Relaxed crystal structures

YbAg (Pnma), relaxed in r2SCAN:
{"group": "Pnma", "cell": {"a": 7.414, "b": 4.621, "c": 5.885}, "sites": [["Yb", "4c", 0.1797, 0.25, 0.137], ["Ag", "4c", 0.0379, 0.25, 0.6378]]}

YbAg (Cmcm), relaxed in r2SCAN:
{"group": "Cmcm", "cell": {"a": 3.932, "b": 11.087, "c": 4.617}, "sites": [["Yb", "4c", 0, 0.1416, 0.25], ["Ag", "4c", 0, 0.4222, 0.25]]}

Yb5Ag3 (I4/mcm), relaxed in r2SCAN:
{"group": "I4/mcm", "cell": {"a": 7.759, "c": 14.463}, "sites": [["Yb", "4c", 0, 0, 0], ["Yb", "16l", 0.167, 0.667, 0.1468], ["Ag", "4a", 0, 0, 0.25], ["Ag", "8h", 0.3719, 0.8719, 0]]}

Yb3Ag4 (R-3), relaxed in r2SCAN:
{"group": "R-3", "cell": {"a": 13.796, "c": 5.941}, "sites": [["Yb", "18f", 0.0463, 0.212, 0.2323], ["Ag", "18f", 0.2773, 0.221, 0.2787], ["Ag", "3a", 0, 0, 0], ["Ag", "3b", 0, 0, 0.5]]}

Yb3Ag4 (Immm), relaxed in r2SCAN:
{"group": "Immm", "cell": {"a": 3.74, "b": 19.727, "c": 4.585}, "sites": [["Yb", "2d", 0.5, 0, 0.5], ["Yb", "4h", 0, 0.3094, 0.5], ["Ag", "4g", 0, 0.0676, 0], ["Ag", "4h", 0, 0.1472, 0.5]]}
